Relaxed surfaces of RuTi2O6 (Pmma)

Miller indices refer to the conventional cell with roughly a = 6.4 Å, b = 3.0 Å, c = 19.4 Å. A slab's termination, or an adsorbate's site, needn't be the most stable one. Unless it was free, the lattice is the bulk crystal's, which may come from another functional.

A (001) slab (24 O, 4 Ru and 8 Ti atoms), relaxed in RPBE:
36
Lattice="3.016 0 0 0 6.5767 0 0 0 33.8391" pbc="T T F"
O 0 1.644 7.299
Ti 1.508 1.644 8.354
O 1.508 3.701 8.472
O 1.508 6.164 8.472
Ti 0 4.932 8.837
O 0 1.644 9.883
O 0 4.932 10.646
Ti 0 1.644 11.72
O 1.508 0.343 11.919
O 1.508 2.946 11.919
Ti 1.508 4.932 12.085
O 0 4.932 13.25
O 0 1.644 13.956
Ru 1.508 1.644 15.207
O 1.508 3.637 15.305
O 1.508 6.228 15.305
Ru 0 4.932 15.4
O 0 1.644 16.533
O 0 4.932 17.306
Ru 0 1.644 18.439
O 1.508 0.349 18.534
O 1.508 2.94 18.534
Ru 1.508 4.932 18.632
O 0 4.932 19.883
O 0 1.644 20.589
Ti 1.508 1.644 21.754
O 1.508 3.631 21.921
O 1.508 6.234 21.921
Ti 0 4.932 22.119
O 0 1.644 23.193
O 0 4.932 23.956
Ti 0 1.644 25.003
O 1.508 0.412 25.367
O 1.508 2.876 25.367
Ti 1.508 4.932 25.485
O 0 4.932 26.54

A (001) slab with O added as an adsorbate (49 O, 8 Ru and 16 Ti atoms), relaxed in RPBE with the first 58 atoms held:
73
Lattice="6.0319 0 0 0 6.5767 0 0 0 33.8391" pbc="T T F"
O 0 1.644 6.05
O 3.016 1.644 6.05
Ti 1.508 1.644 7.105
Ti 4.524 1.644 7.105
O 1.508 3.701 7.222
O 4.524 3.701 7.222
O 1.508 6.164 7.222
O 4.524 6.164 7.222
Ti 0 4.932 7.586
Ti 3.016 4.932 7.586
O 0 1.644 8.634
O 3.016 1.644 8.634
O 0 4.932 9.396
O 3.016 4.932 9.396
Ti 0 1.644 10.472
Ti 3.016 1.644 10.472
O 1.508 0.343 10.669
O 4.524 0.343 10.669
O 1.508 2.945 10.669
O 4.524 2.945 10.669
Ti 1.508 4.932 10.835
Ti 4.524 4.932 10.835
O 0 4.932 11.999
O 3.016 4.932 11.999
O 0 1.644 12.707
O 3.016 1.644 12.707
Ru 1.508 1.644 13.958
Ru 4.524 1.644 13.958
O 1.508 3.637 14.054
O 4.524 3.637 14.054
Ru 0 4.932 14.149
Ru 3.016 4.932 14.149
O 1.508 6.228 14.054
O 4.524 6.228 14.054
O 0 1.644 15.284
O 3.016 1.644 15.284
O 0 4.932 16.055
O 3.016 4.932 16.055
Ru 0 1.644 17.19
Ru 3.016 1.644 17.19
O 1.508 0.349 17.285
O 4.524 0.349 17.285
O 1.508 2.94 17.285
O 4.524 2.94 17.285
Ru 1.508 4.932 17.381
Ru 4.524 4.932 17.381
O 0 4.932 18.632
O 3.016 4.932 18.632
O 0 1.644 19.34
O 3.016 1.644 19.34
Ti 1.508 1.644 20.505
Ti 4.524 1.644 20.505
O 1.508 3.631 20.67
O 4.524 3.631 20.67
O 1.508 6.234 20.67
O 4.524 6.234 20.67
Ti 0 4.932 20.867
Ti 3.016 4.932 20.867
O 0 1.641 21.9
O 3.015 1.644 21.872
O 3.018 4.935 22.739
O 0.001 4.934 22.756
Ti 6.031 1.634 23.707
Ti 3.014 1.655 23.687
O 1.528 0.422 24.018
O 4.5 0.422 24.017
O 1.529 2.867 24.013
O 4.5 2.867 24.012
Ti 1.495 4.934 24.259
Ti 4.53 4.934 24.256
O 3.014 4.93 25.306
O 6.03 4.215 25.475
O 6.029 5.648 25.476

A (001) slab with O added as an adsorbate (49 O, 8 Ru and 16 Ti atoms), relaxed in RPBE with the first 58 atoms held:
73
Lattice="6.0319 0 0 0 6.5767 0 0 0 33.8391" pbc="T T F"
O 0 1.644 6.05
O 3.016 1.644 6.05
Ti 1.508 1.644 7.105
Ti 4.524 1.644 7.105
O 1.508 3.701 7.222
O 4.524 3.701 7.222
O 1.508 6.164 7.222
O 4.524 6.164 7.222
Ti 0 4.932 7.586
Ti 3.016 4.932 7.586
O 0 1.644 8.634
O 3.016 1.644 8.634
O 0 4.932 9.396
O 3.016 4.932 9.396
Ti 0 1.644 10.472
Ti 3.016 1.644 10.472
O 1.508 0.343 10.669
O 4.524 0.343 10.669
O 1.508 2.945 10.669
O 4.524 2.945 10.669
Ti 1.508 4.932 10.835
Ti 4.524 4.932 10.835
O 0 4.932 11.999
O 3.016 4.932 11.999
O 0 1.644 12.707
O 3.016 1.644 12.707
Ru 1.508 1.644 13.958
Ru 4.524 1.644 13.958
O 1.508 3.637 14.054
O 4.524 3.637 14.054
Ru 0 4.932 14.149
Ru 3.016 4.932 14.149
O 1.508 6.228 14.054
O 4.524 6.228 14.054
O 0 1.644 15.284
O 3.016 1.644 15.284
O 0 4.932 16.055
O 3.016 4.932 16.055
Ru 0 1.644 17.19
Ru 3.016 1.644 17.19
O 1.508 0.349 17.285
O 4.524 0.349 17.285
O 1.508 2.94 17.285
O 4.524 2.94 17.285
Ru 1.508 4.932 17.381
Ru 4.524 4.932 17.381
O 0 4.932 18.632
O 3.016 4.932 18.632
O 0 1.644 19.34
O 3.016 1.644 19.34
Ti 1.508 1.644 20.505
Ti 4.524 1.644 20.505
O 1.508 3.631 20.67
O 4.524 3.631 20.67
O 1.508 6.234 20.67
O 4.524 6.234 20.67
Ti 0 4.932 20.867
Ti 3.016 4.932 20.867
O 3.02 1.646 21.922
O 0.022 1.678 21.955
O 0.002 4.888 22.711
O 2.997 4.899 22.714
Ti 3.03 1.506 23.696
Ti 5.912 1.649 23.856
O 1.53 0.374 23.979
O 4.498 0.376 24.079
O 4.418 2.861 24.076
O 1.561 2.893 24.185
Ti 4.473 4.837 24.23
Ti 1.469 5.071 24.222
O 2.992 4.964 25.288
O 5.991 4.99 25.265
O 0.828 2.381 25.352

A (001) slab with Cl added as an adsorbate (1 Cl, 48 O, 8 Ru and 16 Ti atoms), relaxed in RPBE with the first 58 atoms held:
73
Lattice="6.0319 0 0 0 6.5767 0 0 0 33.8391" pbc="T T F"
O 0 1.644 6.05
O 3.016 1.644 6.05
Ti 1.508 1.644 7.105
Ti 4.524 1.644 7.105
O 1.508 3.701 7.222
O 4.524 3.701 7.222
O 1.508 6.164 7.222
O 4.524 6.164 7.222
Ti 0 4.932 7.586
Ti 3.016 4.932 7.586
O 0 1.644 8.634
O 3.016 1.644 8.634
O 0 4.932 9.396
O 3.016 4.932 9.396
Ti 0 1.644 10.472
Ti 3.016 1.644 10.472
O 1.508 0.343 10.669
O 4.524 0.343 10.669
O 1.508 2.945 10.669
O 4.524 2.945 10.669
Ti 1.508 4.932 10.835
Ti 4.524 4.932 10.835
O 0 4.932 11.999
O 3.016 4.932 11.999
O 0 1.644 12.707
O 3.016 1.644 12.707
Ru 1.508 1.644 13.958
Ru 4.524 1.644 13.958
O 1.508 3.637 14.054
O 4.524 3.637 14.054
Ru 0 4.932 14.149
Ru 3.016 4.932 14.149
O 1.508 6.228 14.054
O 4.524 6.228 14.054
O 0 1.644 15.284
O 3.016 1.644 15.284
O 0 4.932 16.055
O 3.016 4.932 16.055
Ru 0 1.644 17.19
Ru 3.016 1.644 17.19
O 1.508 0.349 17.285
O 4.524 0.349 17.285
O 1.508 2.94 17.285
O 4.524 2.94 17.285
Ru 1.508 4.932 17.381
Ru 4.524 4.932 17.381
O 0 4.932 18.632
O 3.016 4.932 18.632
O 0 1.644 19.34
O 3.016 1.644 19.34
Ti 1.508 1.644 20.505
Ti 4.524 1.644 20.505
O 1.508 3.631 20.67
O 4.524 3.631 20.67
O 1.508 6.234 20.67
O 4.524 6.234 20.67
Ti 0 4.932 20.867
Ti 3.016 4.932 20.867
O 0.001 1.644 21.779
O 3.016 1.644 21.886
O 3.016 4.932 22.677
O 6.03 4.932 22.672
Ti 3.013 1.644 23.694
O 1.536 0.398 24.071
O 4.508 0.399 24.071
O 1.536 2.89 24.071
O 4.508 2.889 24.071
Ti 1.526 4.932 24.221
Ti 4.536 4.932 24.218
Ti 6.028 1.644 24.334
O 0.008 4.932 25.258
O 3.026 4.932 25.269
Cl 0.01 1.644 26.563

A (001) slab (48 O, 8 Ru and 16 Ti atoms), relaxed in RPBE with the first 58 atoms held:
72
Lattice="6.0319 0 0 0 6.5767 0 0 0 33.8391" pbc="T T F"
O 0 1.644 6.05
O 3.016 1.644 6.05
Ti 1.508 1.644 7.105
Ti 4.524 1.644 7.105
O 1.508 3.701 7.222
O 4.524 3.701 7.222
O 1.508 6.164 7.222
O 4.524 6.164 7.222
Ti 0 4.932 7.586
Ti 3.016 4.932 7.586
O 0 1.644 8.634
O 3.016 1.644 8.634
O 0 4.932 9.396
O 3.016 4.932 9.396
Ti 0 1.644 10.472
Ti 3.016 1.644 10.472
O 1.508 0.343 10.669
O 4.524 0.343 10.669
O 1.508 2.945 10.669
O 4.524 2.945 10.669
Ti 1.508 4.932 10.835
Ti 4.524 4.932 10.835
O 0 4.932 11.999
O 3.016 4.932 11.999
O 0 1.644 12.707
O 3.016 1.644 12.707
Ru 1.508 1.644 13.958
Ru 4.524 1.644 13.958
O 1.508 3.637 14.054
O 4.524 3.637 14.054
Ru 0 4.932 14.149
Ru 3.016 4.932 14.149
O 1.508 6.228 14.054
O 4.524 6.228 14.054
O 0 1.644 15.284
O 3.016 1.644 15.284
O 0 4.932 16.055
O 3.016 4.932 16.055
Ru 0 1.644 17.19
Ru 3.016 1.644 17.19
O 1.508 0.349 17.285
O 4.524 0.349 17.285
O 1.508 2.94 17.285
O 4.524 2.94 17.285
Ru 1.508 4.932 17.381
Ru 4.524 4.932 17.381
O 0 4.932 18.632
O 3.016 4.932 18.632
O 0 1.644 19.34
O 3.016 1.644 19.34
Ti 1.508 1.644 20.505
Ti 4.524 1.644 20.505
O 1.508 3.631 20.67
O 4.524 3.631 20.67
O 1.508 6.234 20.67
O 4.524 6.234 20.67
Ti 0 4.932 20.867
Ti 3.016 4.932 20.867
O 0.006 1.644 21.943
O 3.022 1.644 21.943
O 3.008 4.932 22.705
O 6.023 4.932 22.704
Ti 0.012 1.644 23.754
Ti 3.027 1.644 23.754
O 1.523 0.412 24.119
O 4.538 0.413 24.119
O 1.523 2.876 24.119
O 4.538 2.876 24.119
Ti 1.549 4.932 24.235
Ti 4.564 4.932 24.235
O 0.02 4.932 25.29
O 3.037 4.932 25.29
